Relaxed surfaces of Cu3Ga7Se16Te2Al4N4H12 (C2)

Miller indices refer to the conventional cell with roughly a = 41.7 Å, b = 5.6 Å, c = 7.8 Å, beta = 100.3°. A slab's termination, or an adsorbate's site, needn't be the most stable one. Unless it was free, the lattice is the bulk crystal's, which may come from another functional.

A (100) slab (4 Al, 3 Cu, 7 Ga, 12 H, 4 N, 16 Se and 2 Te atoms), relaxed in r2SCAN+rVV10:
48
Lattice="5.5748 0 0 0 7.7425 0 0 0 34.1392" pbc="T T F"
H 1.032 0.211 7.01
H 1.052 3.973 7.107
N 1.375 0.2 7.966
H 2.013 0.99 8.103
N 1.394 3.958 8.063
H 1.99 7.129 8.076
H 2.029 3.162 8.182
H 2.014 4.766 8.193
Se 4.321 5.929 8.626
Se 4.18 2.074 8.979
Al 5.525 0.114 9.385
Al 5.528 4.021 9.456
Cu 2.712 2.044 11.165
Se 1.451 4.103 11.236
Se 1.429 7.738 11.157
Se 4.084 5.869 12.982
Ga 5.542 0.126 13.115
Se 4.076 2.046 13.134
Ga 5.555 3.928 13.158
Te 1.52 0.356 15.121
Se 1.443 3.856 15.112
Ga 2.822 5.894 15.119
Se 4.089 2.129 16.989
Cu 5.465 0.173 17.07
Ga 5.498 4.045 17.07
Se 4.089 5.961 17.15
Ga 2.822 2.195 19.02
Se 1.443 4.233 19.028
Te 1.52 7.733 19.019
Ga 5.542 0.221 21.024
Ga 5.555 4.161 20.981
Se 4.076 6.044 21.005
Se 4.084 2.22 21.158
Se 1.451 3.987 22.904
Se 1.429 0.351 22.982
Cu 2.712 6.046 22.974
Al 5.528 4.068 24.683
Al 5.525 0.232 24.754
Se 4.18 6.015 25.161
Se 4.321 2.16 25.513
H 2.014 3.323 25.946
H 2.029 4.927 25.957
H 2.013 7.099 26.036
H 1.99 0.96 26.063
N 1.394 4.131 26.076
N 1.375 0.147 26.173
H 1.052 4.116 27.032
H 1.032 0.135 27.129
